Relaxed point defects in ThOs2SiC (Cmcm)

Each is one defect in a periodic cell, named by the atoms that it adds and removes. Nearby atoms may have rearranged, and its site needn't be the most stable one. Unless it was free, the lattice is the bulk crystal's, which may come from another functional.

One interstitial H atom (C4HOs8Si4Th4), relaxed in r2SCAN with the lattice free:
21
Lattice="7.9799 -0.0327 0.004 6.0081 -5.6342 0.0311 5.9582 5.6211 -7.2104" pbc="T T T"
C 12.007 0.046 -7.134
C 15.969 0.004 -7.106
Os 11.978 1.894 -6.737
Os 15.964 1.86 -6.737
Si 9.962 2.566 -5.368
Si 13.968 2.625 -5.433
Th 10.004 -0.568 -5.341
Th 14.001 -0.611 -5.319
Os 11.973 1.871 -3.955
H 6.304 1.436 -3.947
Os 7.932 1.827 -3.898
C 8.105 -0.034 -3.515
C 11.977 0.024 -3.542
Os 8.026 -1.863 -3.142
Os 11.985 -1.813 -3.13
Si 6.023 -2.525 -1.724
Si 10.022 -2.545 -1.715
Th 5.999 0.623 -1.702
Th 10.009 0.617 -1.721
Os 8.023 -1.817 -0.361
Os 4.043 -1.825 -0.345
